Relaxed point defects in TeSnBi2O8 (P-1)

Each is one defect in a periodic cell, named by the atoms that it adds and removes. Nearby atoms may have rearranged, and its site needn't be the most stable one. Unless it was free, the lattice is the bulk crystal's, which may come from another functional.

O in place of one Te atom (Bi10O41Sn5Te4, charge -3, atomic moments summing to 0.9 μB), loosely relaxed in r2SCAN:
60
Lattice="8.3224 -4.598 -0.0749 -5.9515 -5.166 5.4318 -1.5446 -8.6245 -5.2195" pbc="T T T"
O 0.022 -8.274 -4.343
Bi 6.218 -12.161 -3.829
O 2.626 -9.948 -3.61
O 4.372 -14.625 -3.52
O 6.186 -10.255 -2.87
Sn 2.856 -13.491 -2.653
O -0.385 -10.44 -2.673
Sn 0.971 -8.958 -2.697
Sn -0.689 -4.238 -2.528
O 2.442 -7.59 -2.439
O -2.14 -12.228 -2.321
O 4.394 -12.219 -2.301
O 6.051 -7.849 -1.705
O 1.349 -12.512 -1.602
O -0.534 -7.842 -1.647
Bi 2.438 -5.697 -1.466
Bi -0.376 -14.819 -1.439
Bi 4.496 -10.287 -1.339
Bi -2.157 -10.392 -1.164
O 1.751 -9.877 -0.929
O 6.336 -5.22 -0.906
O -2.963 -14.41 -0.747
O 3.259 -14.396 -0.713
O -0.19 -5.196 -0.682
O -5.604 -11.031 -0.228
O 4.092 -6.813 -0.16
O 2.31 -2.185 -0.159
O 1.351 -15.58 -0.054
O -0.548 -11.369 -0.043
Te 5.99 -6.899 -0.041
O -2.419 -6.773 -0.021
Te 1.349 -11.484 0.055
Te -0.523 -6.934 0.088
Te -3.26 -16.083 0.158
O -3.164 -11.652 0.191
O 3.269 -11.624 0.204
O 1.37 -7.106 0.154
O -0.418 -2.333 0.244
O -1.33 -16.158 0.284
O -2.606 -4.034 0.841
O 3.864 -3.943 0.84
O 1.049 -13.098 1.026
O -0.873 -8.609 0.953
Bi 1.004 -3.524 1.328
Bi -1.9 -12.712 1.411
Bi 2.989 -8.185 1.422
Bi -3.791 -8.266 1.625
O 1.328 -10.426 1.678
O -0.507 -6.025 1.824
O -4.943 -10.289 2.253
O 2.905 -6.208 2.324
O -1.741 -10.839 2.523
O -3.456 -6.354 2.582
Sn -0.226 -9.527 2.721
Sn -2.12 -4.884 2.682
O 1.286 -8.166 2.986
O -5.323 -7.897 3.134
O -3.855 -3.971 3.292
O -1.706 -8.432 3.717
Bi -4.96 -5.935 4.22

O in place of one Te atom (Bi10O41Sn5Te4, charge -5, atomic moments summing to 0.9 μB), loosely relaxed in r2SCAN:
60
Lattice="8.3224 -4.598 -0.0749 -5.9515 -5.166 5.4318 -1.5446 -8.6245 -5.2195" pbc="T T T"
O 0.066 -8.373 -4.313
Bi 6.268 -12.121 -3.933
O 2.573 -9.955 -3.632
O 6.18 -10.257 -2.833
Sn 2.843 -13.472 -2.724
O -0.28 -10.585 -2.682
Sn 0.978 -9.028 -2.653
O 4.224 -12.058 -2.471
Sn -0.691 -4.258 -2.521
O -2.129 -12.258 -2.353
O 2.435 -7.628 -2.431
O 6.044 -7.837 -1.714
O -0.486 -7.884 -1.626
O 1.402 -12.553 -1.541
Bi 2.428 -5.734 -1.446
Bi 4.483 -10.325 -1.33
Bi -2.027 -10.442 -1.176
Bi -0.159 -14.948 -1.141
O 3.19 -14.515 -0.889
O 1.742 -9.908 -0.881
O 6.294 -5.219 -0.906
O -3.064 -14.42 -0.729
O -0.211 -5.226 -0.694
O -4.025 -9.251 -0.424
O 4.081 -6.832 -0.152
O 2.237 -2.209 -0.209
O -2.438 -6.864 -0.073
O 1.116 -16.093 -0.021
O -0.501 -11.462 -0.003
Te 5.981 -6.906 -0.043
O -3.12 -11.719 0.136
Te 1.395 -11.535 0.1
Te -0.543 -6.966 0.101
O 1.353 -7.106 0.171
O -1.488 -16.255 0.282
O 3.29 -11.607 0.296
O -0.442 -2.337 0.272
O -2.605 -4.039 0.834
O 3.7 -3.971 0.806
O -0.882 -8.673 0.93
O 1.098 -13.203 1.002
Bi 0.955 -3.63 1.268
Bi -1.925 -12.771 1.41
Bi 2.997 -8.176 1.497
O 1.296 -10.499 1.722
O 5.887 -6.007 1.679
Bi -3.741 -8.267 1.791
O -0.609 -6.044 1.781
O -4.917 -10.303 2.292
O 2.883 -6.209 2.351
O -1.76 -10.881 2.516
O -3.521 -6.276 2.605
Sn -0.253 -9.542 2.722
Sn -2.14 -4.862 2.703
O 1.213 -8.159 2.921
O -5.381 -7.888 3.17
O -3.842 -3.908 3.32
O -1.788 -8.466 3.687
Bi -4.948 -5.806 4.263
Te -1.809 -7.478 5.358

O in place of one Sn atom (Bi10O41Sn4Te5, charge +2, atomic moments summing to 1.6 μB), loosely relaxed in r2SCAN:
60
Lattice="8.3224 -4.598 -0.0749 -5.9515 -5.166 5.4318 -1.5446 -8.6245 -5.2195" pbc="T T T"
Bi 6.108 -12.155 -3.685
O 3.027 -10.045 -3.67
O 4.447 -14.45 -3.596
O 6.05 -10.178 -2.892
Sn 2.892 -13.451 -2.636
O -0.083 -10.313 -2.608
Sn -0.766 -4.264 -2.55
O -2.079 -12.119 -2.339
O 4.404 -12.138 -2.287
O 1.032 -9.695 -2.347
O 2.687 -7.66 -2.288
O -0.777 -7.753 -1.67
O 1.334 -12.517 -1.581
O 5.99 -7.913 -1.626
O -5.126 -12.496 -1.4
Bi 4.442 -10.158 -1.368
Bi 2.636 -5.636 -1.445
Bi -0.202 -14.902 -1.222
Bi -2.1 -10.268 -1.202
O 1.479 -9.825 -1.014
O -2.914 -14.472 -0.791
O -4.734 -9.768 -0.77
O -0.116 -5.137 -0.777
O 4.046 -6.713 -0.172
O -0.622 -11.419 -0.062
O 2.273 -2.107 -0.087
O 1.272 -15.914 0.024
Te -0.572 -6.904 -0.015
Te 5.971 -6.845 -0.019
Te 1.275 -11.6 0.086
O 1.35 -7.042 0.104
O -2.48 -6.554 0.066
O 3.174 -11.534 0.163
Te -5.15 -11.371 0.163
O -0.413 -2.393 0.238
O -1.412 -16.308 0.316
O -3.209 -11.53 0.266
O 3.755 -3.984 0.825
O -0.982 -8.526 0.943
O 0.914 -13.18 1.041
O -5.301 -13.114 1.006
O 5.564 -8.451 0.966
Bi 0.839 -3.879 1.168
Bi -1.811 -12.796 1.399
Bi 2.829 -8.079 1.351
Bi -3.638 -8.005 1.479
O 1.282 -10.405 1.577
O -0.477 -5.83 1.675
O -5.164 -10.525 1.892
O 2.977 -6.236 2.43
O -1.688 -10.899 2.48
O -3.562 -6.171 2.547
Sn -0.247 -9.499 2.677
Sn -2.058 -4.856 2.726
O 1.215 -8.129 2.929
O -5.278 -8.047 3.056
O -1.821 -8.498 3.662
Bi -5.147 -6.188 4.144
O 0.447 -10.435 4.414
Te -1.791 -7.523 5.317

O in place of one Sn atom (Bi10O41Sn4Te5, charge -2), loosely relaxed in r2SCAN:
60
Lattice="8.3224 -4.598 -0.0749 -5.9515 -5.166 5.4318 -1.5446 -8.6245 -5.2195" pbc="T T T"
Te 2.756 -10.947 -5.219
Bi 6.263 -12.173 -3.751
O 4.492 -14.486 -3.591
O 3.056 -9.983 -3.631
O 6.085 -10.199 -2.929
O -0.381 -10.309 -2.703
Sn 2.931 -13.52 -2.594
Sn -0.735 -4.265 -2.566
O 0.975 -9.823 -2.355
O 4.44 -12.202 -2.291
O -2.109 -12.099 -2.301
O 2.632 -7.679 -2.294
O 6.023 -7.898 -1.654
O 1.339 -12.516 -1.616
O -0.853 -7.81 -1.6
Bi 4.369 -10.214 -1.514
Bi 2.581 -5.784 -1.505
Bi -0.282 -14.913 -1.25
Bi -2.026 -10.242 -1.116
O 1.148 -9.804 -0.941
O -2.916 -14.432 -0.751
O -0.151 -5.191 -0.823
O -4.785 -9.823 -0.735
O -0.666 -11.526 -0.063
O 4.107 -6.661 -0.124
O 1.217 -15.872 -0.044
Te -0.618 -6.873 0.012
Te 6.02 -6.864 -0.023
O -2.534 -6.532 0.049
O 2.344 -2.144 -0.045
Te 1.227 -11.571 0.06
Te -5.203 -11.501 0.145
O 3.149 -11.498 0.144
O 1.312 -7.073 0.136
O -1.293 -16.409 0.159
O -0.356 -2.401 0.235
O -3.294 -11.669 0.278
O -5.642 -13.137 0.931
O 5.621 -8.483 0.91
O 3.828 -3.943 0.923
O 1.008 -13.177 1.007
O -1.029 -8.503 0.984
Bi 2.844 -8.078 1.331
Bi 1.077 -3.609 1.377
Bi -1.993 -12.926 1.52
Bi -3.682 -8.003 1.463
O 1.233 -10.395 1.57
O -0.514 -5.874 1.707
O -5.192 -10.512 1.841
O -1.72 -10.83 2.434
O 2.955 -6.228 2.391
O -3.524 -6.189 2.573
Sn -0.28 -9.48 2.716
Sn -2.038 -4.833 2.711
O 1.228 -8.133 2.869
O -5.261 -8.023 3.07
O -3.605 -3.777 3.629
O -1.773 -8.436 3.743
Bi -5.024 -6.133 4.243
O 0.493 -10.456 4.407

O in place of one Sn atom (Bi10O41Sn4Te5, charge -4), loosely relaxed in r2SCAN:
60
Lattice="8.3224 -4.598 -0.0749 -5.9515 -5.166 5.4318 -1.5446 -8.6245 -5.2195" pbc="T T T"
Bi 6.334 -12.109 -3.787
O 2.96 -9.963 -3.584
O -1.109 -9.872 -3.415
O 6.087 -10.185 -2.898
Sn 2.921 -13.537 -2.608
Sn 7.548 -8.834 -2.625
O 0.051 -10.318 -2.506
O 4.422 -12.217 -2.352
O 2.566 -7.626 -2.365
O -2.043 -12.138 -2.229
O 5.906 -7.854 -1.739
O -0.812 -7.853 -1.59
O 1.422 -12.515 -1.524
Bi 4.193 -10.294 -1.475
Bi 2.52 -5.779 -1.485
Bi -0.228 -14.834 -1.284
Bi -1.815 -10.152 -1.192
O -0.139 -5.261 -0.878
O 6.357 -5.253 -0.917
O -4.716 -9.809 -0.779
O -2.932 -14.384 -0.719
O 1.892 -9.879 -0.641
O 1.271 -15.781 -0.089
Te 5.95 -6.915 -0.05
O 4.034 -6.741 -0.15
O 2.35 -2.104 -0.077
O -0.494 -11.347 0.037
Te -0.61 -6.892 0.023
O -0.481 -2.643 -0.018
Te -5.139 -11.436 0.131
O 1.323 -7.065 0.139
O -2.505 -6.64 0.077
O -1.291 -16.301 0.17
Te -3.188 -16.068 0.225
Te 1.398 -11.494 0.158
O 3.316 -11.732 0.263
O -3.233 -11.6 0.283
O 5.594 -8.558 0.877
O 3.836 -3.924 0.899
O 1.032 -13.142 1.036
O -5.625 -13.022 0.962
O -0.887 -8.557 0.984
Bi 2.792 -8.165 1.301
Bi 1.098 -3.421 1.427
Bi -1.962 -12.85 1.537
Bi -3.55 -8.097 1.582
O 5.956 -5.971 1.613
O -0.519 -5.891 1.714
O -5.155 -10.423 1.822
O 1.362 -10.539 1.878
O 2.934 -6.216 2.346
O -1.723 -10.8 2.489
O -3.515 -6.194 2.605
Sn -2.025 -4.817 2.72
Sn -0.236 -9.498 2.769
O 1.234 -8.109 2.903
O -5.199 -8.086 3.115
O -3.565 -3.761 3.638
O -1.737 -8.383 3.737
Bi -5.085 -6.19 4.205

O in place of one Sn atom (Bi10O41Sn4Te5, charge +1, atomic moments summing to 2.6 μB), loosely relaxed in r2SCAN:
60
Lattice="8.3224 -4.598 -0.0749 -5.9515 -5.166 5.4318 -1.5446 -8.6245 -5.2195" pbc="T T T"
O 3.133 -10.054 -3.685
O 4.421 -14.48 -3.607
Bi 6.225 -12.183 -3.63
O 6.1 -10.2 -2.889
Sn 2.908 -13.456 -2.619
O -0.107 -10.334 -2.615
O 2.385 -7.597 -2.617
O 1.066 -9.825 -2.395
O 4.452 -12.169 -2.269
O -2.065 -12.119 -2.345
O 5.982 -7.915 -1.652
O 1.358 -12.496 -1.584
O -0.781 -7.785 -1.632
Bi 2.546 -5.77 -1.556
O -5.125 -12.434 -1.446
Bi 4.452 -10.187 -1.391
Bi -0.186 -14.902 -1.162
Bi -2.075 -10.268 -1.184
O 1.439 -9.804 -1.034
O 6.394 -5.28 -1.02
O -2.903 -14.46 -0.772
O -4.74 -9.775 -0.758
O -0.127 -5.153 -0.787
O 4.021 -6.76 -0.204
O -0.613 -11.423 -0.068
O 2.29 -2.098 -0.06
O 1.287 -15.975 0.044
Te -0.587 -6.904 0.011
Te 5.947 -6.859 -0.032
Te 1.273 -11.576 0.08
O 1.33 -7.077 0.12
O -2.487 -6.556 0.071
O -3.187 -11.544 0.235
O 3.181 -11.496 0.169
Te -5.122 -11.396 0.188
O -0.427 -2.408 0.227
O -1.384 -16.34 0.312
O 5.577 -8.475 0.941
O 3.782 -3.961 0.859
O 0.975 -13.181 1.011
O -1.002 -8.518 0.965
Bi 0.831 -3.903 1.148
O -5.264 -13.023 1.184
Bi 2.847 -8.063 1.392
Bi -1.89 -12.827 1.452
Bi -3.662 -8.001 1.497
O 1.275 -10.377 1.569
O -0.492 -5.819 1.678
O -5.129 -10.378 1.854
O 2.958 -6.21 2.438
O -1.698 -10.879 2.464
O -3.565 -6.155 2.572
Sn -0.262 -9.497 2.694
Sn -2.069 -4.824 2.749
Sn -6.708 -9.399 2.869
O 1.199 -8.113 2.952
O -5.29 -7.996 3.085
O -1.808 -8.458 3.666
Bi -5.117 -6.161 4.191
Te -1.773 -7.527 5.33

O in place of one Sn atom (Bi10O41Sn4Te5, charge -1, atomic moments summing to 0.9 μB), loosely relaxed in r2SCAN:
60
Lattice="8.3224 -4.598 -0.0749 -5.9515 -5.166 5.4318 -1.5446 -8.6245 -5.2195" pbc="T T T"
Te 2.71 -10.967 -5.232
Bi 6.251 -12.163 -3.725
O 4.485 -14.489 -3.584
O 2.958 -10.004 -3.61
O 6.091 -10.199 -2.896
Sn 2.925 -13.508 -2.598
O -0.2 -10.339 -2.64
Sn -0.735 -4.262 -2.554
O 0.964 -9.695 -2.35
O 4.431 -12.19 -2.288
O -2.073 -12.102 -2.342
O 2.588 -7.658 -2.334
O 6.018 -7.894 -1.65
O 1.35 -12.489 -1.595
O -0.843 -7.777 -1.62
Bi 4.387 -10.226 -1.464
Bi 2.607 -5.77 -1.525
Bi -0.301 -14.917 -1.236
Bi -2.088 -10.302 -1.119
O 1.345 -9.797 -1.005
O -2.937 -14.438 -0.751
O -0.121 -5.155 -0.784
O -4.764 -9.819 -0.74
O -0.641 -11.491 -0.067
O 4.095 -6.673 -0.126
O 2.31 -2.16 -0.059
O 1.206 -15.867 -0.035
Te -0.603 -6.882 0.015
Te 6.005 -6.857 -0.024
Te 1.234 -11.611 0.091
Te -5.218 -11.49 0.138
O 1.318 -7.084 0.125
O -2.518 -6.536 0.067
O -1.329 -16.363 0.202
O -3.285 -11.668 0.25
O 3.145 -11.516 0.156
O -0.362 -2.391 0.233
O -5.639 -13.139 0.909
O 5.636 -8.489 0.906
O 3.8 -3.969 0.903
O 0.985 -13.203 1.025
O -1.023 -8.504 0.979
Bi 0.979 -3.756 1.227
Bi 2.856 -8.061 1.356
Bi -2.006 -12.945 1.529
Bi -3.681 -8.01 1.493
O 1.243 -10.395 1.554
O -0.491 -5.846 1.705
O -5.188 -10.513 1.847
O -1.712 -10.847 2.425
O 2.943 -6.21 2.402
O -3.528 -6.181 2.571
Sn -0.274 -9.493 2.706
Sn -2.047 -4.825 2.719
O 1.217 -8.136 2.884
O -5.262 -8.027 3.078
O -3.605 -3.76 3.619
O -1.782 -8.449 3.727
Bi -5.032 -6.116 4.236
O 0.479 -10.441 4.419

O in place of one Sn atom (Bi10O41Sn4Te5, charge -3, atomic moments summing to 0.9 μB), loosely relaxed in r2SCAN:
60
Lattice="8.3224 -4.598 -0.0749 -5.9515 -5.166 5.4318 -1.5446 -8.6245 -5.2195" pbc="T T T"
Te 2.74 -10.939 -5.195
Bi 6.177 -12.022 -3.74
O 4.474 -14.558 -3.554
O 2.932 -9.978 -3.582
O -0.777 -9.618 -3.542
O 6.043 -10.117 -2.881
O -0.128 -10.508 -2.744
Sn 2.919 -13.531 -2.588
Sn 7.557 -8.821 -2.625
O 2.625 -7.667 -2.355
O -2.02 -12.166 -2.312
O 4.38 -12.152 -2.332
O 5.976 -7.824 -1.679
O -0.82 -7.816 -1.603
O 1.396 -12.553 -1.52
Bi 2.591 -5.801 -1.513
Bi 4.08 -10.223 -1.447
Bi -0.204 -14.827 -1.242
Bi -1.894 -10.238 -1.192
O 6.413 -5.247 -0.891
O 1.842 -9.922 -0.751
O -0.149 -5.19 -0.801
O -2.941 -14.403 -0.712
O -4.708 -9.763 -0.737
O 1.277 -15.795 -0.054
O 4.063 -6.712 -0.111
O 2.344 -2.236 -0.097
O -0.525 -11.36 -0.026
Te -0.635 -6.905 0.022
Te 5.972 -6.892 -0.008
Te 1.373 -11.5 0.135
Te -5.131 -11.421 0.122
O 1.311 -7.055 0.146
O -2.518 -6.623 0.108
O -1.294 -16.292 0.201
O -0.418 -2.561 0.165
O 3.293 -11.683 0.27
O -3.195 -11.57 0.252
O -5.501 -13.081 0.845
O 5.624 -8.542 0.895
O 3.877 -3.98 0.893
O 0.995 -13.125 1.046
O -0.913 -8.552 1
Bi 0.952 -3.861 1.206
Bi 2.775 -8.147 1.338
Bi -1.95 -12.895 1.509
Bi -3.579 -8.055 1.6
O -0.498 -5.859 1.719
O -5.16 -10.472 1.849
O 1.333 -10.486 1.805
O 2.931 -6.217 2.369
O -1.681 -10.842 2.485
O -3.527 -6.173 2.639
Sn -2.049 -4.815 2.743
Sn -0.221 -9.51 2.782
O 1.233 -8.099 2.927
O -5.231 -8.059 3.144
O -3.543 -3.665 3.589
O -1.713 -8.408 3.74
Bi -5.026 -6.161 4.321

Bi in place of one O atom (Bi11O39Sn5Te5, charge +1), loosely relaxed in r2SCAN:
60
Lattice="8.3224 -4.598 -0.0749 -5.9515 -5.166 5.4318 -1.5446 -8.6245 -5.2195" pbc="T T T"
Te 2.625 -10.926 -5.257
Bi 6.003 -12.094 -3.931
O 4.458 -14.539 -3.555
O 2.453 -9.987 -3.587
O -0.46 -10.226 -2.909
O 6.181 -10.294 -2.794
Sn 2.859 -13.445 -2.597
Sn 0.958 -8.852 -2.621
O 2.487 -7.55 -2.424
O 4.308 -12.029 -2.311
O -2.082 -12.121 -2.204
Bi 4.168 -9.491 -2.062
O 1.209 -12.512 -1.628
O -0.536 -7.958 -1.588
O 6.097 -7.92 -1.645
Bi -2.134 -10.118 -1.456
Bi -0.25 -14.797 -1.344
Bi 2.627 -5.829 -1.148
O 3.482 -14.455 -0.959
O 1.852 -9.908 -0.947
O 6.4 -5.277 -0.904
O 0.228 -5.242 -0.927
O -3 -14.397 -0.668
O 2.278 -2.211 -0.229
O -0.604 -11.112 -0.102
O 4.153 -7.004 -0.123
O 1.212 -15.896 -0.041
Te 1.283 -11.485 0.036
Te 6.078 -6.939 0.022
Bi -3.398 -6.756 -0.024
Te -5.213 -11.452 0.078
Te -0.436 -6.847 0.121
O -3.291 -11.404 0.226
O 1.446 -7.23 0.211
O -0.338 -2.424 0.157
O -1.428 -16.108 0.397
O 3 -12.092 0.363
O 3.835 -3.979 0.835
O -5.55 -13.094 1.018
O -2.486 -4.028 0.985
O 0.688 -13.048 1.062
O -0.906 -8.539 1.149
Bi -1.745 -12.514 1.197
Bi 1.063 -3.561 1.413
Bi 2.952 -8.21 1.558
O -5.192 -10.433 1.725
O 1.39 -10.445 1.685
O -0.246 -5.831 1.914
Bi -3.313 -8.784 1.987
O -3.365 -6.334 2.34
O 2.935 -6.207 2.339
O -1.64 -10.876 2.558
Sn -6.664 -9.46 2.813
Sn -0.127 -9.537 2.758
Sn -1.962 -4.902 2.768
O -5.177 -8.157 3.076
O 1.325 -8.173 3.058
O -1.666 -8.431 3.741
O -3.61 -3.886 3.658
Bi -5.103 -6.274 4.007

Bi in place of one O atom (Bi11O39Sn5Te5, charge +3), loosely relaxed in r2SCAN:
60
Lattice="8.3224 -4.598 -0.0749 -5.9515 -5.166 5.4318 -1.5446 -8.6245 -5.2195" pbc="T T T"
Bi 6.128 -12.232 -3.952
O 2.137 -10.194 -3.655
O 4.496 -14.518 -3.567
O -0.502 -10.163 -2.875
O 6.247 -10.425 -2.808
Sn 2.894 -13.522 -2.603
Bi 4.001 -10.063 -2.589
Sn 0.965 -8.832 -2.535
Sn -0.775 -4.343 -2.533
O 2.565 -7.632 -2.444
O 4.357 -12.155 -2.305
O -1.998 -12.144 -2.117
O 1.328 -12.552 -1.554
O 6.026 -8.01 -1.562
O -0.549 -7.892 -1.545
Bi -0.194 -14.784 -1.279
Bi -2.021 -10.147 -1.305
Bi 2.683 -5.807 -1.264
O 6.423 -5.249 -0.988
O 1.903 -9.941 -0.949
O -4.818 -9.842 -0.752
O 0.11 -5.214 -0.829
O -3.001 -14.483 -0.603
O 2.196 -2.315 -0.369
O 4.15 -6.888 -0.072
Te 4.069 -2.431 -0.128
O 1.223 -15.941 -0.033
O -0.499 -11.168 -0.033
Bi 5.152 -10.301 0.049
Te 6.058 -6.852 -0.016
Te -5.192 -11.506 0.123
Te 1.415 -11.509 0.074
O -0.351 -2.379 0.128
O 1.44 -7.189 0.179
Te -0.451 -6.846 0.154
O 3.306 -11.822 0.292
O -3.274 -11.549 0.259
O -1.538 -16.119 0.635
O 3.772 -4.094 0.79
O -0.922 -8.519 1.012
O -5.604 -13.094 1.107
O 0.89 -13.08 1.082
O -2.412 -3.915 1.12
Bi -1.69 -12.535 1.308
Bi 1.065 -3.51 1.409
Bi -3.805 -8.632 1.509
Bi 2.849 -8.176 1.52
O 1.433 -10.427 1.701
O -5.164 -10.445 1.791
O -0.292 -5.843 1.883
O -3.308 -6.23 2.223
O 2.934 -6.229 2.421
O -1.663 -10.842 2.522
Sn -0.189 -9.483 2.674
Sn -1.908 -4.871 2.935
O -5.246 -8.153 3
O 1.258 -8.133 3.046
O -1.713 -8.482 3.665
O -3.595 -3.915 3.719
Bi -5.193 -6.27 3.994

Bi in place of one O atom (Bi11O39Sn5Te5, charge +5), loosely relaxed in r2SCAN:
60
Lattice="8.3224 -4.598 -0.0749 -5.9515 -5.166 5.4318 -1.5446 -8.6245 -5.2195" pbc="T T T"
Bi 5.905 -12.156 -3.87
O 2.661 -10.115 -3.721
O 4.388 -14.421 -3.649
O 5.989 -10.218 -2.903
O -0.187 -9.91 -2.806
Sn 2.822 -13.396 -2.733
O 2.282 -7.728 -2.517
Sn -0.765 -4.415 -2.524
O 4.285 -12.061 -2.45
O -2.134 -12.077 -2.281
O 5.995 -7.854 -1.743
O 1.324 -12.472 -1.602
O -0.749 -7.558 -1.598
O -5.193 -12.408 -1.474
Sn 0.85 -8.709 -1.49
Bi 2.606 -5.724 -1.481
Bi -0.26 -14.896 -1.385
Bi 4.418 -10.257 -1.298
Bi -2.128 -10.326 -1.111
O 3.646 -14.181 -0.962
O 6.318 -5.221 -1.012
O -3.118 -14.389 -0.672
O -0.119 -5.103 -0.676
O 1.935 -9.971 -0.544
O 4.024 -6.815 -0.247
O 2.278 -2.029 -0.21
O 1.256 -15.94 -0.074
O -0.513 -11.396 0.027
Te -5.209 -11.112 -0.041
O 1.34 -7.22 0.014
Te 5.959 -6.833 -0.049
O -1.387 -16.342 0.13
Te 1.417 -11.679 0.147
O -2.471 -6.609 0.126
O 3.293 -11.811 0.226
Te -0.59 -6.738 0.174
O -0.435 -2.335 0.163
O -3.378 -11.64 0.266
O 3.701 -4.082 0.657
O -0.776 -8.579 0.814
O 5.592 -8.463 0.902
Bi -4.671 -13.858 0.981
O 0.911 -13.3 1.017
Bi 3.041 -8.125 1.425
Bi 1.074 -3.308 1.423
Bi -3.53 -8.068 1.613
Bi -1.35 -12.787 1.655
O -5.239 -10.604 1.793
O 1.32 -10.743 1.868
O -0.478 -5.925 1.89
O 2.989 -6.233 2.401
O -1.701 -10.862 2.461
O -3.615 -6.126 2.503
Sn -0.206 -9.491 2.625
Sn -2.087 -4.814 2.704
O 1.289 -8.175 2.855
O -5.255 -8.211 3.046
O -1.792 -8.421 3.528
Bi -5.508 -6.259 3.81
Te -1.725 -7.637 5.246

Bi in place of one O atom (Bi11O39Sn5Te5, charge -1), loosely relaxed in r2SCAN:
60
Lattice="8.3224 -4.598 -0.0749 -5.9515 -5.166 5.4318 -1.5446 -8.6245 -5.2195" pbc="T T T"
Bi 5.973 -12.088 -3.934
O 2.54 -9.933 -3.563
O -0.314 -10.292 -2.757
Sn 2.782 -13.567 -2.674
O 6.168 -10.362 -2.709
Sn 1.016 -8.813 -2.588
O 2.38 -7.326 -2.567
Sn -0.701 -4.368 -2.613
O 4.276 -12.219 -2.395
O -2.076 -12.122 -2.221
Bi 4.113 -9.013 -1.856
O 1.108 -12.722 -1.84
O -0.537 -7.994 -1.565
O 6.265 -7.831 -1.633
Bi -0.216 -14.792 -1.41
Bi -2.067 -10.119 -1.408
Bi 2.625 -5.728 -1.174
O 3.344 -14.479 -0.962
O 2.178 -9.465 -0.955
O 0.259 -5.263 -0.966
O 6.292 -5.229 -0.806
O -2.991 -14.364 -0.671
Bi 4.925 -11.386 -0.49
O 4.162 -7.139 -0.27
O 2.296 -2.137 -0.161
O 1.175 -15.941 -0.051
O -0.75 -11.071 -0.012
Te 6.117 -6.942 0.044
Te 1.367 -11.568 0.147
Te -5.254 -11.481 0.065
O -3.359 -11.426 0.148
Te -0.446 -6.842 0.136
Te -3.31 -16.05 0.199
O 1.438 -7.167 0.203
O -0.314 -2.287 0.284
O -1.418 -16.123 0.357
O 3.199 -12.189 0.521
O 3.837 -3.976 0.793
O -2.419 -4.082 0.919
O -5.587 -13.119 1.029
O 0.719 -13.153 1.105
Bi -1.813 -12.511 1.111
O -0.853 -8.526 1.15
Bi 2.818 -8.357 1.453
Bi 1.147 -3.565 1.48
O -5.205 -10.44 1.698
O 5.881 -6.051 1.689
O 1.424 -10.528 1.91
Bi -3.402 -8.579 1.926
O -0.235 -5.834 1.938
O 2.92 -6.361 2.236
O -3.365 -6.352 2.359
O -1.668 -10.886 2.572
Sn -1.97 -4.904 2.749
Sn -0.18 -9.552 2.795
O 1.298 -8.205 3.034
O -5.167 -8.201 3.194
O -1.702 -8.381 3.741
O -3.638 -3.945 3.654
Bi -5.111 -6.255 4.031

Bi in place of one O atom (Bi11O39Sn5Te5, charge -3), loosely relaxed in r2SCAN:
60
Lattice="8.3224 -4.598 -0.0749 -5.9515 -5.166 5.4318 -1.5446 -8.6245 -5.2195" pbc="T T T"
Bi 0.076 -8.877 -4.397
Bi 5.672 -12.121 -3.92
O 3.307 -9.508 -2.904
O 6.072 -10.373 -2.797
Sn 2.747 -13.544 -2.724
O -0.219 -10.431 -2.728
O 2.349 -7.067 -2.519
O 4.108 -12.093 -2.409
O -2.14 -12.136 -2.324
Sn 1.556 -8.831 -2.122
O 1.004 -12.727 -1.996
O 6.047 -7.831 -1.748
O -0.295 -7.972 -1.568
Bi -0.146 -14.837 -1.296
Bi -1.99 -10.206 -1.326
Bi 4.475 -10.245 -1.166
Bi 2.673 -5.427 -1.182
O 3.407 -14.353 -0.934
O -0.163 -5.269 -0.879
O 6.314 -5.188 -0.874
O -3.048 -14.225 -0.676
O 2.108 -9.478 -0.382
O 2.072 -2.011 -0.339
O 4.079 -6.882 -0.234
O -2.296 -7.013 -0.102
O 1.175 -15.921 -0.01
O -0.697 -11.21 0.01
Te 6.003 -6.914 -0.046
O -1.381 -16.204 0.14
Te 1.28 -11.584 0.088
Te -5.143 -11.38 0.068
Te -0.419 -6.923 0.062
Te -3.346 -16.015 0.201
O -3.166 -11.32 0.202
O 1.49 -6.921 0.238
O -0.433 -2.378 0.163
O 3.369 -11.799 0.276
O 3.72 -4.242 0.652
O -2.617 -4.004 0.885
O 0.758 -13.273 0.967
O -0.673 -8.577 0.988
Bi 2.998 -8.241 1.405
Bi 1.032 -3.697 1.446
Bi -1.858 -12.558 1.537
Bi -3.552 -8.247 1.488
O 5.912 -5.946 1.625
O -5.205 -10.311 1.718
O -0.508 -5.908 1.73
O 1.198 -10.722 1.899
O 2.976 -6.399 2.391
O -3.529 -6.271 2.408
O -1.709 -10.682 2.643
Sn 1.544 -14.15 2.683
Sn -2.083 -4.89 2.712
Sn -0.224 -9.399 2.791
O -5.27 -8.237 3.015
O 1.34 -8.213 2.959
Bi 2.842 -10.863 3.539
O -3.626 -3.804 3.489
O -1.764 -8.26 3.694
